Relaxed structures: Fm-3m Cu(100) on Pm-3m ScAl3(100)

5 cells of Cu(100) on 2 of ScAl3(100), with [031] along [011]; the film is strained by +2.2% and +2.2% in the plane and −3.3% along its normal. The learned potential PET-MAD placed the film on the substrate, for up to three pairs of terminations. DFT then relaxed up to 6 Å on each side of the interface, with the rest of the substrate held and the rest of the film rigid, and the same atoms of each slab alone.

The interface (Al18Cu35Sc6), relaxed in r2SCAN+rVV10:
59
Lattice="4.0794 4.0794 0 -4.0794 4.0794 0 0 0 35.84" pbc="T T F"
Al -2.04 2.045 6.738
Al 2.039 2.045 6.738
Sc 0 0.003 6.76
Sc 0 4.083 6.76
Al 0 2.043 8.767
Al -2.038 4.086 8.768
Al 2.042 4.086 8.768
Al 0 6.122 8.767
Sc 0 0.001 10.842
Al -2.039 2.042 10.835
Al 2.041 2.042 10.835
Sc 0 4.08 10.842
Al -0.026 2.032 12.889
Al -2.047 4.106 12.889
Al 2.047 4.052 12.889
Al 0.027 6.126 12.889
Al -2.039 6.118 14.824
Al 2.04 6.117 14.824
Sc 0 4.077 14.934
Sc -4.078 4.078 15.017
Al 0.575 2.14 17.089
Al -1.934 3.501 17.088
Al 1.936 4.646 17.087
Al -0.571 6.01 17.087
Cu 0.001 4.074 18.707
Cu -0.866 1.621 18.965
Cu 2.452 3.206 18.965
Cu -2.451 4.938 18.966
Cu 0.867 6.524 18.966
Cu 0.777 2.463 20.654
Cu -1.608 3.296 20.654
Cu 1.61 4.848 20.654
Cu -0.776 5.681 20.655
Cu 0 8.152 20.668
Cu -0.833 1.622 22.357
Cu 2.45 3.238 22.357
Cu 0.001 4.072 22.392
Cu -2.449 4.906 22.357
Cu 0.835 6.522 22.357
Cu 0.816 2.44 24.079
Cu -1.631 3.256 24.079
Cu 1.632 4.888 24.079
Cu -0.815 5.704 24.079
Cu 0.001 8.151 24.079
Cu -0.816 1.624 25.772
Cu 2.448 3.256 25.772
Cu 0 4.072 25.772
Cu -2.448 4.888 25.772
Cu 0.816 6.519 25.772
Cu 0.814 2.438 27.498
Cu -1.633 3.254 27.498
Cu 1.63 4.886 27.498
Cu -0.817 5.702 27.498
Cu -0.001 8.149 27.498
Cu -0.817 1.621 29.159
Cu 2.447 3.253 29.159
Cu -0.001 4.069 29.159
Cu -2.448 4.885 29.159
Cu 0.815 6.517 29.159

The strained slab of Fm-3m Cu(100) alone (Cu35), relaxed in r2SCAN+rVV10:
35
Lattice="4.0794 4.0794 0 -4.0794 4.0794 0 0 0 24" pbc="T T F"
Cu -0.816 1.621 6.89
Cu 2.448 3.253 6.89
Cu 0 4.069 6.889
Cu -2.448 4.885 6.89
Cu 0.816 6.517 6.89
Cu 0.816 2.438 8.557
Cu -1.631 3.253 8.557
Cu 1.632 4.885 8.557
Cu -0.816 5.701 8.557
Cu 0 8.149 8.557
Cu -0.816 1.622 10.282
Cu 2.448 3.253 10.282
Cu 0 4.069 10.282
Cu -2.447 4.885 10.282
Cu 0.816 6.517 10.282
Cu 0.817 2.438 12.001
Cu -1.631 3.254 12.001
Cu 1.632 4.885 12.001
Cu -0.815 5.701 12.001
Cu 0.001 8.149 12.001
Cu -0.816 1.622 13.694
Cu 2.448 3.253 13.694
Cu 0 4.069 13.694
Cu -2.447 4.885 13.694
Cu 0.816 6.517 13.694
Cu 0.815 2.436 15.42
Cu -1.633 3.252 15.42
Cu 1.63 4.883 15.42
Cu -0.817 5.699 15.42
Cu -0.001 8.147 15.42
Cu -0.817 1.619 17.081
Cu 2.447 3.251 17.081
Cu -0.001 4.067 17.081
Cu -2.448 4.883 17.081
Cu 0.815 6.514 17.081

The interface (Al18Cu35Sc6), relaxed in r2SCAN+rVV10:
59
Lattice="4.0794 4.0794 0 -4.0794 4.0794 0 0 0 35.84" pbc="T T F"
Al 0.001 2.037 6.637
Al -2.042 4.082 6.636
Al 2.038 4.082 6.636
Al 0.001 6.117 6.637
Al -2.041 2.041 8.678
Al 2.039 2.041 8.678
Sc -0.002 4.078 8.737
Sc 4.078 4.078 8.737
Al -0.002 2.039 10.766
Al -2.039 4.08 10.767
Al 2.04 4.08 10.767
Al -0.002 6.118 10.766
Sc 0 0.013 12.815
Sc 0 4.065 12.814
Al -2.036 6.118 12.805
Al 2.035 6.12 12.807
Al 0 6.118 14.757
Al 0.003 2.039 14.906
Al -2.04 4.08 14.888
Al 2.038 4.078 14.887
Sc 0.019 4.404 16.917
Sc -0.025 7.832 16.915
Al 1.7 1.981 17.026
Al -1.717 2.093 16.996
Cu -2.032 4.09 18.881
Cu 1.198 5.723 19.049
Cu -0.445 0.938 19.105
Cu 0.479 3.19 19.123
Cu -1.177 6.544 19.054
Cu -0.405 4.893 20.742
Cu 0.429 7.383 20.738
Cu 1.265 1.596 20.805
Cu -1.24 2.517 20.801
Cu 2.059 4.101 20.772
Cu -0.403 0.837 22.482
Cu 0.432 3.28 22.479
Cu -2.026 4.097 22.512
Cu 1.227 5.733 22.469
Cu -1.2 6.542 22.47
Cu 1.238 1.65 24.199
Cu -1.21 2.466 24.199
Cu 2.054 4.098 24.199
Cu -0.394 4.914 24.199
Cu 0.422 7.361 24.199
Cu -0.395 0.834 25.892
Cu 0.421 3.282 25.892
Cu -2.026 4.098 25.892
Cu 1.237 5.729 25.892
Cu -1.21 6.545 25.892
Cu 1.236 1.648 27.618
Cu -1.212 2.464 27.618
Cu 2.052 4.096 27.618
Cu -0.396 4.912 27.618
Cu 0.42 7.359 27.618
Cu -0.395 0.831 29.279
Cu 0.42 3.279 29.279
Cu -2.027 4.095 29.279
Cu 1.236 5.727 29.279
Cu -1.211 6.543 29.279
